Relaxed structures: Ge0.875Sn0.125/Si0.59375Ge0.40625 on Si0.59Ge0.41(001)

Each layer is strained to the substrate's lattice, and an alloy is one quasirandom cell.

A superlattice of the two layers (Ge61Si30Sn5), relaxed in r2SCAN:
96
Lattice="7.8079 0 0 0 7.8079 0 0 0 34.3766" pbc="T T T"
Ge 7.79 3.932 0.705
Ge 7.806 7.774 0.719
Ge 3.91 0.018 0.786
Ge 3.922 3.883 0.763
Ge 1.932 3.935 2.141
Ge 5.878 3.911 2.215
Ge 1.932 7.773 2.197
Ge 5.882 7.792 2.216
Ge 1.863 1.979 3.533
Ge 5.954 1.948 3.637
Ge 1.966 5.822 3.662
Ge 5.849 5.851 3.699
Ge 0.057 1.975 5.121
Sn 3.858 1.968 5.118
Ge 0.023 5.83 5.11
Ge 3.887 5.82 5.17
Ge 0.105 7.795 6.514
Ge 0.031 3.916 6.612
Ge 3.778 7.729 6.637
Ge 3.893 3.959 6.736
Sn 5.884 0.051 8.061
Ge 5.904 3.887 8.084
Ge 1.922 3.938 8.165
Ge 1.901 7.761 8.151
Ge 1.875 1.944 9.555
Ge 5.959 2.05 9.633
Ge 1.93 5.853 9.689
Sn 5.852 5.793 9.785
Ge 0.033 1.97 11.149
Sn 3.895 1.97 11.15
Ge 0.107 5.845 11.26
Ge 3.778 5.839 11.279
Ge 0.024 0.011 12.639
Ge 0.051 3.897 12.666
Ge 3.882 7.753 12.742
Ge 3.855 3.957 12.781
Ge 5.891 3.939 14.112
Ge 5.886 7.769 14.117
Ge 1.915 3.906 14.211
Ge 1.922 7.806 14.165
Ge 5.931 1.952 15.504
Ge 1.875 1.94 15.596
Ge 1.931 5.866 15.647
Ge 5.877 5.852 15.631
Ge 7.781 1.947 17.064
Sn 3.93 1.968 17.109
Ge 3.905 5.838 17.089
Ge 7.806 5.863 17.101
Ge 7.796 0.008 18.544
Ge 7.802 3.899 18.529
Si 3.907 4.003 18.605
Ge 3.914 7.713 18.63
Si 1.96 3.919 19.928
Si 5.846 3.949 19.929
Si 1.931 7.799 19.96
Si 5.876 7.77 19.979
Si 1.957 1.963 21.28
Ge 5.847 1.971 21.308
Si 1.91 5.849 21.288
Si 5.897 5.842 21.325
Si 0.036 1.987 22.659
Si 3.864 1.959 22.678
Si 0.015 5.821 22.674
Ge 3.888 5.852 22.666
Ge 0.017 0.001 24.018
Si 3.885 0.028 24.026
Si 0.041 3.903 24.04
Si 3.863 3.878 24.047
Ge 5.825 0.007 25.411
Si 1.952 3.9 25.437
Ge 5.856 3.896 25.381
Ge 1.982 0.003 25.468
Si 1.935 1.986 26.824
Ge 5.876 1.962 26.847
Si 1.985 5.82 26.815
Ge 5.819 5.844 26.837
Si 0.034 1.959 28.204
Ge 3.87 1.99 28.236
Ge 0.036 5.849 28.199
Si 3.866 5.817 28.23
Ge 0.023 0.028 29.613
Ge 0.015 3.875 29.628
Si 3.889 3.929 29.64
Ge 3.882 7.78 29.616
Si 1.952 0.005 31.037
Si 1.975 3.897 31.024
Si 5.835 3.919 30.975
Si 5.857 7.791 30.969
Si 5.875 5.859 32.312
Ge 5.847 1.946 32.358
Si 1.961 1.952 32.388
Si 1.935 5.853 32.351
Si 0.015 1.949 33.735
Ge 3.919 5.861 33.713
Si 7.795 5.855 33.671
Si 3.889 1.944 33.753
